Hexagonal Sc3CuGa5 from first principles

This crystal was modelled from Sc3PtGa5 (P-62m; itself a constructed crystal) by replacing Pt by Cu.

We optimised the atoms and lattice with plane-wave r2SCAN, keeping the symmetry. For comparison we relaxed it with the hybrid HSE06 and PBEsol.

Computing times, on virtual CPUs of a shared AMD EPYC server
Method | k-points | One run
r2SCAN | 6×6×8 | 56 s on 1 CPU
PBEsol | 6×6×8 | 34 s on 1 CPU
r2SCAN+D3(BJ) | 6×6×8 | 29 s on 1 CPU
HSE06 | 6×6×8 | 46 s on 8 CPUs
HISS+SOC | 6×6×8 | 3.9 min on 16 CPUs
One run is the wall time to compute the 9-atom cell from scratch, at fixed geometry with those k-points, plus any analysis of its bands, orbitals and charges, which differs between methods.

The resistivity is only the part that phonons cause in a perfect, ordered crystal, by the Boltzmann equation with harmonic phonons and no thermal expansion. In tests, half of 74 compounds measured 1.1 to 2 times r2SCAN's value, or 1.2 to 2.1 times PBEsol's, in part from their defects. A quarter measured more, carbides often several times as much, and a few about a third less than was computed. The mean over directions is the inverse of the mean conductivity, and is near a polycrystal's value. HSE06 tends to make a metal's bands too wide and its moments too large, so a GGA is often nearer to measurement. The density of states is a broadened average over interpolated bands, and can be 20% or more from the value at the Fermi level itself.

data_Sc3CuGa5
_symmetry_space_group_name_H-M 'P-62m'
_symmetry_Int_Tables_number 189
_cell_length_a 6.623
_cell_length_b 6.623
_cell_length_c 4.024
_cell_angle_alpha 90
_cell_angle_beta 90
_cell_angle_gamma 120
loop_
_atom_site_label
_atom_site_fract_x
_atom_site_fract_y
_atom_site_fract_z
Sc1 0 0.414 0
Ga1 0.3333 0.6667 0.5
Ga2 0 0.7575 0.5
Cu1 0 0 0

Property | r2SCAN | HSE06 | PBEsol
Formation energy (eV/atom) | −0.640 | −0.634 | −0.623
Volume per atom (Å³) | 16.98 | 17.20 | 16.65
Resistivity from phonons at 300 K (mean over directions), in μΩ cm | 43.2 | n/a | 41.8
Bulk modulus (GPa) | n/a | n/a | 97
Density of states at E_F (states/eV per atom) | 0.42 | 0.36 | 0.44
Shear modulus (GPa) | n/a | n/a | 54

It has no band gap in r2SCAN. It has none in HSE06 or HISS+SOC either.

At 0 K, r2SCAN finds no imaginary vibration in a supercell of 108 atoms.